Relaxed structures: Fm-3m NaCl(100) on I23 Bi12SiO20(110)

9 cells of NaCl(100) on 2 of Bi12SiO20(110), with [01-3] along [1-1-1]; the film is strained by +4.7% and −1.3% in the plane and −0.4% along its normal. The learned potential PET-MAD placed the film on the substrate, for up to three pairs of terminations. DFT then relaxed up to 6 Å on each side of the interface, with the rest of the substrate held and the rest of the film rigid, and the same atoms of each slab alone.

The interface (72 Bi, 63 Cl, 63 Na, 120 O and 6 Si atoms), relaxed in r2SCAN+rVV10:
324
Lattice="8.7209 0 0 2.907 16.4443 0 0 0 53.76" pbc="T T F"
Bi 3.47 3.193 6.926
Bi 9.284 11.415 6.926
O 1.594 1.888 7.219
O 7.408 10.111 7.219
O 2.06 4.567 7.525
O 7.874 12.789 7.525
O 1.916 7.924 7.609
O 7.73 16.146 7.609
O 7.672 3.575 7.744
O 4.765 11.798 7.744
Bi 2.667 0.115 8.077
Bi 6.585 5.397 8.121
Bi 8.481 8.337 8.077
Bi 3.678 13.619 8.121
O 4.858 4.258 8.27
O 10.672 12.48 8.27
O 3.645 1.928 8.716
Bi 0.708 3.273 8.732
O 9.459 10.15 8.716
Bi 6.522 11.495 8.732
Bi 2.714 6.467 8.847
Bi 8.528 14.689 8.847
O 5.262 7.287 8.985
O 11.076 15.509 8.985
Bi 5.87 1.79 9.211
Bi 2.963 10.012 9.211
O 9.355 5.914 9.368
O 6.448 14.136 9.368
O 1.657 0.064 10.137
O 7.471 8.286 10.137
O 8.099 1.465 10.246
O 6.916 5.017 10.206
Si 5.796 8.161 10.239
O 5.192 9.688 10.246
O 4.009 13.239 10.206
Si 11.61 16.383 10.239
O 5.298 -0.001 10.306
O 2.391 8.221 10.306
O 5.286 2.652 11.08
O 2.379 10.874 11.08
Bi 8.623 6.056 11.301
Bi 5.715 14.278 11.301
Bi 5.056 4.82 11.376
Bi 10.87 13.043 11.376
Bi 2.805 1.995 11.609
Bi 8.619 10.217 11.609
O 5.399 7.436 11.659
O 11.213 15.659 11.659
O 9.334 4.079 11.876
O 6.427 12.301 11.876
O 2.278 6.166 12.123
O 8.092 14.388 12.123
Bi 2.863 8.155 12.418
Bi 8.677 16.377 12.418
Bi 7.969 2.686 12.625
Bi 5.062 10.908 12.625
O 3.639 0.459 12.772
O 9.453 8.681 12.772
O 3.534 3.505 13.011
O 6.441 4.747 12.96
O 9.348 11.727 13.011
O 3.534 12.969 12.96
O 1.147 1.622 13.064
O 6.961 9.845 13.064
Bi 6.735 7.75 13.765
Bi 3.828 15.972 13.765
Bi 2.155 4.822 13.863
Bi 7.969 13.044 13.863
O 7.941 0.389 14.617
O 4.054 5.733 14.564
O 5.034 8.611 14.617
O 9.868 13.956 14.564
O 8.142 3.543 14.668
O 5.235 11.766 14.668
O 2.127 7.695 14.856
O 7.941 15.918 14.856
Bi 5.69 4.297 15.003
Bi 2.783 12.519 15.003
Bi 3.828 1.306 15.209
Bi 9.642 9.528 15.209
O 2.127 0.138 15.529
O 7.941 8.36 15.529
O 6.546 6.062 15.717
O 3.639 14.285 15.717
O 2.357 3.333 16.027
Bi 3.828 7.388 16.028
O 8.171 11.555 16.027
Bi 9.642 15.61 16.028
Bi 8.677 2.27 16.234
Bi 5.77 10.492 16.234
Bi 8.677 6.019 16.35
Bi 5.77 14.242 16.35
O 6.546 1.701 16.513
O 3.639 9.923 16.513
O 4.054 0.866 17.374
Si 2.907 4.111 17.374
O 4.557 4.111 17.374
O 8.186 4.111 17.374
O 2.357 5.667 17.374
O 9.868 9.088 17.374
O 5.279 12.333 17.374
Si 8.721 12.333 17.374
O 10.371 12.333 17.374
O 8.171 13.889 17.374
O 8.142 6.739 18.236
O 5.235 14.961 18.236
Bi 5.69 1.965 18.399
Bi 2.783 10.187 18.399
Bi 2.155 0.715 18.515
Bi 7.969 8.937 18.515
O 2.357 3.333 18.722
Bi 5.69 6.071 18.721
O 8.171 11.555 18.722
Bi 2.783 14.294 18.721
O 3.534 8.193 19.031
O 9.348 16.415 19.031
O 8.142 2.051 19.219
O 5.235 10.273 19.219
Bi 8.677 4.044 19.539
Bi 5.77 12.266 19.539
Bi 2.155 6.797 19.745
Bi 7.969 15.019 19.745
O 6.546 4.57 19.892
O 3.639 12.792 19.892
O 3.534 0.635 20.081
O 6.441 7.616 20.132
O 9.348 8.858 20.081
O 3.534 15.838 20.132
O 4.054 5.733 20.184
O 9.868 13.956 20.184
Bi 3.828 3.639 20.886
Bi 9.642 11.861 20.886
Bi 7.969 0.711 20.983
Bi 5.062 8.933 20.983
O 1.147 1.622 21.685
O 2.127 4.5 21.737
O 6.961 9.845 21.685
O 7.941 12.722 21.737
O 2.328 7.654 21.788
O 8.142 15.877 21.788
O 7.941 3.584 21.977
O 5.034 11.806 21.977
Bi 2.783 0.186 22.124
Bi 8.597 8.408 22.124
Bi 6.734 5.417 22.33
Bi 3.828 13.639 22.33
O 5.046 4.217 22.633
O 10.88 12.415 22.635
O 3.639 1.944 22.864
O 9.445 10.154 22.893
Bi 0.948 3.315 23.131
O 5.183 7.547 23.093
Bi 6.751 11.51 23.137
O 11.07 15.764 23.097
Bi 5.74 1.954 23.436
Bi 2.842 6.371 23.369
Bi 8.667 14.609 23.379
Bi 2.804 10.141 23.478
O 9.429 5.845 23.623
O 6.541 14.13 23.641
O 6.919 4.998 24.442
O 7.436 8.045 24.438
O 5.316 0.022 24.511
Si 5.797 8.157 24.491
O 4.078 13.19 24.46
O 4.506 16.417 24.538
Si 11.581 16.424 24.506
O 8.191 1.589 24.558
O 2.389 8.191 24.605
O 5.36 9.76 24.636
O 5.425 2.581 25.404
O 2.321 10.807 25.38
Bi 8.423 6.11 25.484
Bi 5.598 14.376 25.507
O 5.207 7.325 25.764
O 10.915 15.678 25.779
Bi 2.848 1.769 25.926
O 9.34 3.987 25.858
Bi 2.32 12.968 25.894
Bi 5.246 4.705 25.965
O 6.407 12.312 26.039
Bi 8.805 10.002 26.219
O 8.189 14.302 26.265
O 2.39 6.013 26.384
Bi 7.98 2.5 26.597
Bi 3.031 7.966 26.646
Bi 8.685 16.28 26.601
Bi 5.101 10.79 26.77
O 3.617 0.175 26.961
O 6.974 4.53 27.082
O 9.447 11.809 27.163
O 1.241 1.886 27.34
O 3.83 12.586 27.281
O 3.572 3.451 27.369
O 9.818 8.7 27.421
Bi 1.779 4.415 27.7
O 7.078 10.55 27.799
Bi 7.698 12.742 27.802
Na 2.022 0.23 28.934
Na 3.205 12.787 29.582
Cl 10.753 15.494 29.602
Na 10.146 9.11 29.768
Cl 4.156 9.855 29.822
Cl 2.63 6.292 29.997
Cl 5.702 13.82 30.088
Cl 4.555 0.796 30.161
Na 3.705 3.333 30.204
Cl 7.737 7.919 30.23
Na 6.824 10.444 30.162
Na 7.114 1.708 30.333
Cl 0.932 2.771 30.325
Cl 6.125 4.394 30.3
Na 5.215 7.06 30.255
Cl 9.264 11.863 30.304
Na 8.607 5.378 30.398
Na 8.3 14.675 30.467
Na 2.548 6.309 32.934
Cl 10.305 9.016 32.86
Na 4.111 9.996 32.855
Cl 6.71 10.834 32.907
Cl 3.179 12.684 32.873
Na 5.719 13.658 32.879
Na 11.011 15.377 32.894
Na 4.431 0.81 32.958
Cl 7.068 1.663 33.002
Na 0.965 2.562 33.018
Cl 3.519 3.572 32.966
Na 6.107 4.44 33.008
Cl 8.702 5.375 33.045
Cl 5.114 7.228 32.959
Na 7.729 8.112 32.977
Na 9.331 11.749 32.99
Cl 8.376 14.522 33.05
Cl 4.793 16.348 32.98
Cl 4.48 0.806 35.734
Na 7.064 1.72 35.734
Cl 0.927 2.633 35.734
Na 3.511 3.547 35.734
Cl 6.095 4.46 35.734
Na 8.679 5.374 35.734
Cl 2.542 6.287 35.734
Na 5.126 7.201 35.734
Cl 7.71 8.115 35.734
Na 10.294 9.028 35.734
Cl 4.157 9.942 35.734
Na 6.741 10.855 35.734
Cl 9.325 11.769 35.734
Na 3.188 12.682 35.734
Cl 5.772 13.596 35.734
Na 8.356 14.51 35.734
Cl 10.94 15.423 35.734
Na 4.803 16.337 35.734
Na 4.48 0.806 38.499
Cl 7.064 1.72 38.499
Na 0.927 2.633 38.499
Cl 3.511 3.547 38.499
Na 6.095 4.46 38.499
Cl 8.679 5.374 38.499
Na 2.542 6.287 38.499
Cl 5.126 7.201 38.499
Na 7.71 8.115 38.499
Cl 10.294 9.028 38.499
Na 4.157 9.942 38.499
Cl 6.741 10.855 38.499
Na 9.325 11.769 38.499
Cl 3.188 12.682 38.499
Na 5.772 13.596 38.499
Cl 8.356 14.51 38.499
Na 10.94 15.423 38.499
Cl 4.803 16.337 38.499
Cl 4.48 0.806 41.263
Na 7.064 1.72 41.263
Cl 0.927 2.633 41.263
Na 3.511 3.547 41.263
Cl 6.095 4.46 41.263
Na 8.679 5.374 41.263
Cl 2.542 6.287 41.263
Na 5.126 7.201 41.263
Cl 7.71 8.115 41.263
Na 10.294 9.028 41.263
Cl 4.157 9.942 41.263
Na 6.741 10.855 41.263
Cl 9.325 11.769 41.263
Na 3.188 12.682 41.263
Cl 5.772 13.596 41.263
Na 8.356 14.51 41.263
Cl 10.94 15.423 41.263
Na 4.803 16.337 41.263
Na 4.49 0.814 44.048
Cl 7.067 1.721 44.017
Na 0.937 2.641 44.048
Cl 3.514 3.548 44.017
Na 6.105 4.468 44.048
Cl 8.682 5.375 44.017
Na 2.552 6.295 44.048
Cl 5.129 7.202 44.017
Na 7.72 8.122 44.048
Cl 10.297 9.029 44.017
Na 4.167 9.949 44.048
Cl 6.744 10.857 44.017
Na 9.335 11.776 44.048
Cl 3.191 12.684 44.017
Na 5.782 13.604 44.048
Cl 8.359 14.511 44.017
Na 10.95 15.431 44.048
Cl 4.806 16.338 44.017
Na 7.066 1.722 46.741
Na 3.513 3.549 46.741
Na 8.681 5.377 46.741
Na 5.128 7.204 46.741
Na 10.296 9.031 46.741
Na 6.743 10.858 46.741
Na 3.19 12.685 46.741
Na 8.358 14.512 46.741
Na 4.805 16.339 46.741
Cl 4.482 0.806 46.846
Cl 0.929 2.633 46.846
Cl 6.097 4.461 46.846
Cl 2.544 6.288 46.846
Cl 7.712 8.115 46.846
Cl 4.159 9.942 46.846
Cl 9.327 11.769 46.846
Cl 5.774 13.596 46.846
Cl 10.942 15.424 46.846

The strained slab of Fm-3m NaCl(100) alone (63 Cl and 63 Na atoms), relaxed in r2SCAN+rVV10:
126
Lattice="8.7209 0 0 2.907 16.4443 0 0 0 30.24" pbc="T T F"
Cl 4.487 0.81 6.777
Cl 0.93 2.638 6.779
Cl 6.097 4.467 6.778
Cl 2.539 6.292 6.778
Cl 7.71 8.13 6.774
Cl 4.154 9.954 6.774
Cl 9.327 11.787 6.777
Cl 5.775 13.602 6.78
Cl 10.945 15.431 6.781
Na 7.069 1.719 6.883
Na 3.513 3.555 6.884
Na 8.681 5.377 6.882
Na 5.135 7.202 6.879
Na 10.297 9.037 6.885
Na 6.752 10.853 6.885
Na 3.196 12.689 6.884
Na 8.365 14.505 6.88
Na 4.808 16.343 6.885
Na 4.483 0.808 9.565
Cl 7.065 1.729 9.603
Na 0.927 2.636 9.567
Cl 3.51 3.549 9.602
Na 6.098 4.465 9.569
Cl 8.678 5.382 9.602
Na 2.545 6.284 9.567
Cl 5.127 7.204 9.599
Na 7.707 8.118 9.567
Cl 10.293 9.035 9.601
Na 4.151 9.954 9.563
Cl 6.743 10.858 9.602
Na 9.324 11.775 9.567
Cl 3.19 12.686 9.604
Na 5.777 13.602 9.566
Cl 8.357 14.517 9.601
Na 10.942 15.43 9.566
Cl 4.803 16.341 9.603
Cl 4.477 0.809 12.355
Na 7.061 1.722 12.355
Cl 0.924 2.636 12.355
Na 3.508 3.55 12.355
Cl 6.092 4.463 12.355
Na 8.676 5.377 12.355
Cl 2.539 6.29 12.355
Na 5.123 7.204 12.355
Cl 7.707 8.117 12.355
Na 10.291 9.031 12.355
Cl 4.154 9.944 12.355
Na 6.738 10.858 12.355
Cl 9.322 11.772 12.355
Na 3.185 12.685 12.355
Cl 5.769 13.599 12.355
Na 8.353 14.512 12.355
Cl 10.937 15.426 12.355
Na 4.8 16.34 12.355
Na 4.477 0.809 15.12
Cl 7.061 1.722 15.12
Na 0.924 2.636 15.12
Cl 3.508 3.55 15.12
Na 6.092 4.463 15.12
Cl 8.676 5.377 15.12
Na 2.539 6.29 15.12
Cl 5.123 7.204 15.12
Na 7.707 8.117 15.12
Cl 10.291 9.031 15.12
Na 4.154 9.944 15.12
Cl 6.738 10.858 15.12
Na 9.322 11.772 15.12
Cl 3.185 12.685 15.12
Na 5.769 13.599 15.12
Cl 8.353 14.512 15.12
Na 10.937 15.426 15.12
Cl 4.8 16.34 15.12
Cl 4.477 0.809 17.884
Na 7.061 1.722 17.884
Cl 0.924 2.636 17.884
Na 3.508 3.55 17.884
Cl 6.092 4.463 17.884
Na 8.676 5.377 17.884
Cl 2.539 6.29 17.884
Na 5.123 7.204 17.884
Cl 7.707 8.117 17.884
Na 10.291 9.031 17.884
Cl 4.154 9.944 17.884
Na 6.738 10.858 17.884
Cl 9.322 11.772 17.884
Na 3.185 12.685 17.884
Cl 5.769 13.599 17.884
Na 8.353 14.512 17.884
Cl 10.937 15.426 17.884
Na 4.8 16.34 17.884
Cl 7.064 1.724 20.638
Cl 3.511 3.551 20.638
Cl 8.679 5.378 20.638
Cl 5.126 7.205 20.638
Cl 10.294 9.032 20.638
Cl 6.741 10.859 20.638
Cl 3.188 12.686 20.638
Cl 8.356 14.514 20.638
Cl 4.803 16.341 20.638
Na 4.487 0.816 20.669
Na 0.934 2.643 20.669
Na 6.102 4.47 20.669
Na 2.549 6.298 20.669
Na 7.717 8.125 20.669
Na 4.164 9.952 20.669
Na 9.332 11.779 20.669
Na 5.779 13.606 20.669
Na 10.947 15.433 20.669
Na 7.062 1.725 23.362
Na 3.509 3.552 23.362
Na 8.677 5.379 23.362
Na 5.124 7.206 23.362
Na 10.292 9.034 23.362
Na 6.739 10.861 23.362
Na 3.186 12.688 23.362
Na 8.354 14.515 23.362
Na 4.801 16.342 23.362
Cl 4.478 0.809 23.466
Cl 0.925 2.636 23.466
Cl 6.093 4.463 23.466
Cl 2.54 6.29 23.466
Cl 7.708 8.118 23.466
Cl 4.155 9.945 23.466
Cl 9.323 11.772 23.466
Cl 5.77 13.599 23.466
Cl 10.938 15.426 23.466
